Relaxed surfaces of PbIn8O8 (Fm-3m)

Miller indices refer to the conventional cell with roughly a = 10.7 Å. A slab's termination, or an adsorbate's site, needn't be the most stable one. Unless it was free, the lattice is the bulk crystal's, which may come from another functional.

A (100) slab (16 In, 16 O and 2 Pb atoms), relaxed in PBEsol:
34
Lattice="7.5421 0 0 0 7.5421 0 0 0 25.0861" pbc="T T F"
In 3.771 0 7.031
In 0 0 7.529
O 2.137 0 8.571
O 5.406 0 8.571
O 0 1.8 8.684
O 0 5.742 8.684
Pb 3.771 3.771 9.778
In 1.698 1.674 9.892
In 5.844 1.674 9.892
In 1.698 5.868 9.892
In 5.844 5.868 9.892
O 2.003 0 11.374
O 5.54 0 11.374
O 0 2.019 11.433
O 0 5.523 11.433
In 0 0 12.445
In 3.771 0 12.525
In 0 3.771 12.561
In 3.771 3.771 12.641
O 3.771 1.752 13.653
O 1.768 3.771 13.712
O 5.774 3.771 13.712
O 3.771 5.79 13.653
In 2.073 2.097 15.194
In 5.469 2.097 15.194
In 2.073 5.445 15.194
In 5.469 5.445 15.194
Pb 0 0 15.308
O 3.771 1.971 16.402
O 3.771 5.571 16.402
O 1.634 3.771 16.515
O 5.908 3.771 16.515
In 3.771 3.771 17.557
In 0 3.771 18.055

A (100) slab (16 In, 16 O and 2 Pb atoms), relaxed in PBEsol with the first 12 atoms held:
34
Lattice="7.5421 0 0 0 7.5421 0 0 0 24.8498" pbc="T T F"
O 3.771 1.736 11.316
O 1.736 3.771 11.316
O 5.807 3.771 11.316
O 3.771 5.807 11.316
In 3.771 3.771 12.307
In 3.771 0 12.543
In 0 3.771 12.543
In 0 0 12.779
O 2.035 0 13.77
O 5.507 0 13.77
O 0 2.035 13.77
O 0 5.507 13.77
In 3.771 0 7.066
In 0 3.771 7.066
In 3.771 3.771 7.141
O 3.771 1.715 8.553
O 1.715 3.771 8.553
O 5.827 3.771 8.553
O 3.771 5.827 8.553
In 2.085 2.085 9.82
In 5.458 2.085 9.82
In 2.085 5.458 9.82
In 5.458 5.458 9.82
Pb 0 0 9.952
Pb 3.771 3.771 15.126
In 1.704 1.704 15.298
In 5.838 1.704 15.298
In 1.704 5.838 15.298
In 5.838 5.838 15.298
O 1.968 0 16.536
O 5.574 0 16.536
O 0 1.968 16.536
O 0 5.574 16.536
In 0 0 17.344

A (210) slab (40 In, 40 O and 5 Pb atoms), relaxed in PBEsol:
85
Lattice="10.6661 0 0 -5.3331 11.9251 0 0 0 28.3073" pbc="T T F"
In 0.093 2.632 7.518
O 9.385 1.033 7.735
O 1.504 1.123 7.8
In 2.707 5.657 7.991
O 1.504 3.837 8.718
In 5.448 11.631 8.724
O -1.256 3.671 8.753
In 2.544 2.031 9.437
In 8.297 1.95 9.351
Pb 5.429 2.528 9.43
In 5.573 8.901 9.749
O 3.472 6.236 9.935
O 6.274 6.967 10.246
In 0.025 4.366 10.311
O 9.311 0.321 10.375
O 1.504 0.391 10.411
In 2.396 10.573 10.411
In -2.225 10.665 10.454
In 5.233 5.153 10.591
O 3.994 9.008 11.28
O 1.481 3.005 11.388
O 9.265 2.968 11.427
O -3.766 9.322 11.482
Pb -0.055 7.11 11.647
In 0.038 1.319 11.653
In 2.947 7.178 11.724
In -3.004 7.273 11.804
In 5.393 1.188 11.987
O -1.293 11.414 12.421
O 1.424 11.367 12.38
O 3.935 5.296 12.5
O 6.805 5.295 12.454
In 2.717 3.644 12.943
In 7.976 3.633 12.914
In 5.319 9.289 12.961
In 0.032 9.778 13.022
O 3.892 2.025 13.553
O 6.802 2.023 13.577
O 3.873 7.772 13.746
O 6.73 7.776 13.78
In 5.356 6.014 14.038
In -2.391 11.921 14.141
Pb 0 0 14.154
In 7.724 0.004 14.166
In -0.023 5.912 14.27
O -1.396 4.149 14.528
O 1.46 4.153 14.562
O -1.468 9.902 14.731
O 1.441 9.9 14.754
In 5.301 2.147 15.285
In 0.014 2.636 15.346
In -2.643 8.292 15.393
In 2.616 8.281 15.364
O 1.398 6.629 15.808
O 6.627 0.511 15.886
O 3.909 0.559 15.927
O -1.472 6.63 15.854
In -0.06 10.737 16.32
In 8.337 4.653 16.504
In 2.387 4.747 16.583
Pb 5.388 4.815 16.661
In 5.295 10.606 16.655
O 9.099 2.603 16.826
O 3.852 8.92 16.919
O -3.931 8.957 16.881
O 1.339 2.917 17.027
In 0.1 6.772 17.716
In 7.558 1.26 17.853
In 2.937 1.352 17.896
O 3.829 11.534 17.896
O -3.978 11.604 17.933
In 5.308 7.559 17.997
O -0.941 4.959 18.061
O 1.861 5.689 18.372
In -0.24 3.024 18.558
Pb -0.096 9.397 18.877
In 2.789 9.894 18.87
In -2.963 9.975 18.956
In -0.115 0.294 19.584
O 3.829 8.088 19.589
O 6.589 8.254 19.554
In 2.626 6.268 20.316
O 3.829 10.802 20.507
O -4.052 10.892 20.573
In 5.24 9.294 20.79

A (110) slab (24 In, 24 O and 3 Pb atoms), relaxed in PBEsol:
51
Lattice="7.5421 0 0 0 10.6661 0 0 0 26.0674" pbc="T T F"
In 2.227 0 7.094
In 5.315 0 7.094
O 3.771 1.413 7.742
O 3.771 9.253 7.742
Pb 0 0 9.161
In 3.771 2.691 9.312
In 3.771 7.975 9.312
In 0 2.909 9.453
O 2.011 3.763 9.545
O 5.531 3.763 9.545
O 2.011 6.903 9.545
O 5.531 6.903 9.545
In 0 7.757 9.453
In 1.736 5.333 10.938
In 5.806 5.333 10.938
O 3.771 1.405 11.094
O 3.771 9.261 11.094
In 2.026 0 11.274
In 5.516 0 11.274
O 0 3.964 11.42
O 0 6.702 11.42
O 1.736 1.443 13.034
O 5.806 1.443 13.034
In 3.771 2.385 13.034
In 0 2.63 13.034
Pb 3.771 5.333 13.034
In 0 8.036 13.034
In 3.771 8.281 13.034
O 1.736 9.223 13.034
O 5.806 9.223 13.034
O 0 3.964 14.647
O 0 6.702 14.647
In 2.026 0 14.794
In 5.516 0 14.794
O 3.771 1.405 14.974
O 3.771 9.261 14.974
In 1.736 5.333 15.13
In 5.806 5.333 15.13
O 2.011 3.763 16.522
O 5.531 3.763 16.522
O 2.011 6.903 16.522
O 5.531 6.903 16.522
In 0 2.909 16.614
In 0 7.757 16.614
In 3.771 2.691 16.756
In 3.771 7.975 16.756
Pb 0 0 16.906
O 3.771 1.413 18.325
O 3.771 9.253 18.325
In 2.227 0 18.974
In 5.315 0 18.974

A (111) slab (16 In, 16 O and 2 Pb atoms), relaxed in PBEsol:
34
Lattice="7.5421 0 0 -3.771 6.5316 0 0 0 25.0742" pbc="T T F"
O 3.771 0.122 7.351
O 1.991 3.205 7.351
O 5.551 3.205 7.351
In 3.771 2.177 7.834
In 0 2.456 7.831
In -1.644 5.303 7.831
In 1.644 5.303 7.831
O 0 4.354 9.047
Pb 0 0 9.428
O 3.771 2.177 10.052
In 2.062 1.19 11.105
In 5.481 1.19 11.105
In 3.771 4.151 11.105
In 0 4.354 11.136
O -1.754 3.341 11.73
O 1.754 3.341 11.73
O 0 6.38 11.73
O 1.754 1.013 13.344
O 5.788 1.013 13.344
O 3.771 4.506 13.344
In 0 0 13.938
In 3.771 0.203 13.969
In 2.062 3.164 13.969
In 5.481 3.164 13.969
O 3.771 2.177 15.022
Pb 0 4.354 15.646
O 0 0 16.027
In 0 1.898 17.243
In 3.771 2.177 17.24
In -2.127 5.583 17.243
In 2.127 5.583 17.243
O 1.991 1.15 17.723
O 5.551 1.15 17.723
O 3.771 4.232 17.723

A (331) slab (40 In, 40 O and 5 Pb atoms), relaxed in PBEsol with the first 31 atoms held:
85
Lattice="7.5421 0 0 3.771 16.4376 0 0 0 26.2274" pbc="T T F"
O 7.542 7.855 11.016
O 5.507 15.902 11.211
O 9.578 15.902 11.211
In 7.542 14.937 11.438
In 3.771 14.707 11.492
O 7.542 5.053 11.676
In 1.718 6.527 11.655
In 5.824 6.527 11.655
Pb 7.542 12.112 12.104
O 3.771 2.733 12.531
In 2.053 1.259 12.553
In 5.489 1.259 12.553
In 3.771 9.517 12.716
In 7.542 9.286 12.77
O 2.035 8.322 12.997
O 5.507 8.322 12.997
O 7.542 16.369 13.192
O 3.771 13.911 13.463
O 2.035 5.52 13.658
O 5.507 5.52 13.658
In 3.771 4.326 13.939
In 7.542 4.556 13.885
O 3.771 11.109 14.123
In 5.489 12.583 14.102
In 9.595 12.583 14.102
Pb 7.542 1.73 14.551
In 1.718 7.315 15
In 5.824 7.315 15
O 7.542 8.789 14.978
In 3.771 15.342 15.217
In 7.542 15.572 15.163
Pb 7.542 0.17 7.06
In 1.574 5.5 7.512
In 5.968 5.5 7.512
O 7.542 7.003 7.792
In 3.771 13.919 8.131
O 5.666 12.762 8.172
O 9.418 12.762 8.172
In 7.542 13.536 8.26
O 7.542 4.229 8.403
O 3.771 1.539 9.044
In 7.542 8.628 8.997
O 5.75 9.703 8.956
O 9.334 9.703 8.956
In 3.771 8.842 9.101
In 1.985 0.447 9.164
In 5.557 0.447 9.164
O 7.542 15.329 9.253
Pb 3.771 5.953 9.683
In 5.482 11.551 9.983
In 9.602 11.551 9.983
O 3.771 13.072 10.191
In 3.771 3.155 10.331
In 7.542 3.451 10.265
O 1.69 2.279 10.652
O 5.852 2.279 10.652
O 3.771 10.345 10.797
O 5.786 14.434 15.345
O 9.298 14.434 15.345
O 7.542 5.99 15.53
O 3.771 3.456 15.851
O 5.854 11.613 16.009
O 9.231 11.613 16.009
In 7.542 10.429 16.365
In 3.771 10.821 16.397
O 3.771 0.738 16.452
In 2.079 2.227 16.769
In 5.463 2.227 16.769
Pb 3.771 7.941 16.953
O 3.771 15.16 17.34
In 3.771 5.029 17.452
In 7.542 5.196 17.591
O 3.771 12.488 17.631
In 5.539 13.672 17.579
In 9.545 13.672 17.579
O 1.807 4.149 17.684
O 5.736 4.149 17.684
O 7.542 9.625 18.221
In 7.542 0.501 18.416
In 7.542 16.048 18.419
O 2.01 0.929 18.558
O 5.532 0.929 18.558
O 7.542 6.846 18.758
In 5.977 8.347 19.094
In 9.107 8.347 19.094
